Relaxed point defects in LiGa3As2Te2 (P-4m2)

Each is one defect in a periodic cell, named by the atoms that it adds and removes. Nearby atoms may have rearranged, and its site needn't be the most stable one. Unless it was free, the lattice is the bulk crystal's, which may come from another functional.

One Ga vacancy (As16Ga23Li8Te16, net moment 1 μB), relaxed in r2SCAN+rVV10:
63
Lattice="8.1868 8.1868 0 -8.1868 8.1868 0 0 16.3737 12.2196" pbc="T T T"
Li 0.025 12.302 0.024
Li 4.045 12.351 0.027
Li 0.06 4.147 0.067
Li 3.985 4.199 0.055
Li 4.272 8.209 0.05
Li -4.327 8.304 0.17
Te -2.101 8.106 1.688
Te 2.118 8.372 1.695
Te -2.058 12.249 1.72
Te 6.116 12.248 1.732
Te -6.162 12.329 1.792
Te 2.035 12.615 1.801
Te -1.765 16.349 1.777
Te 2.247 17.183 2.865
Ga -6.141 14.396 3.222
Ga -2.003 10.169 3.285
Ga 2.052 10.418 3.306
Ga -2.001 14.275 3.372
Ga 6.16 14.278 3.371
Ga -2.019 18.425 3.383
Ga 2.11 14.575 3.573
As 4.088 18.22 4.599
As 0.009 10.253 4.703
As -4.109 14.354 4.658
As -4.105 18.418 4.703
As -0.007 18.434 4.745
As 0.035 22.556 4.703
As -0.009 14.34 4.819
As 4.172 14.264 4.836
Ga -4.215 12.258 5.96
Ga 0 8.204 6.096
Ga -0.023 12.263 6.131
Ga -4.111 16.37 6.087
Ga -0.052 16.421 6.139
Ga -0.01 20.502 6.088
Ga 4.136 16.312 6.166
Ga -4.072 20.394 6.161
As -2.143 12.222 7.406
As 2.041 12.246 7.503
As -6.147 16.38 7.482
As -2.092 16.403 7.508
As 2.04 16.373 7.481
As 6.163 16.403 7.529
As -2.039 20.471 7.536
As 2.03 20.461 7.466
Ga -2.138 14.303 8.787
Ga 2.043 14.32 8.845
Ga 2.039 22.518 8.846
Ga -6.142 18.403 8.898
Ga -2.05 18.429 8.919
Ga 2.063 18.418 8.861
Ga 6.112 18.44 8.904
Ga -2.07 22.54 8.904
Te -0.058 14.26 10.389
Te -4.099 18.459 10.529
Te 0.033 18.455 10.505
Te 4.068 18.481 10.53
Te -0.001 22.502 10.469
Te -4.144 22.603 10.523
Te 4.076 22.558 10.467
Te -0.012 26.608 10.503
Li 0.077 16.321 12.059
Li 0.03 24.536 12.218
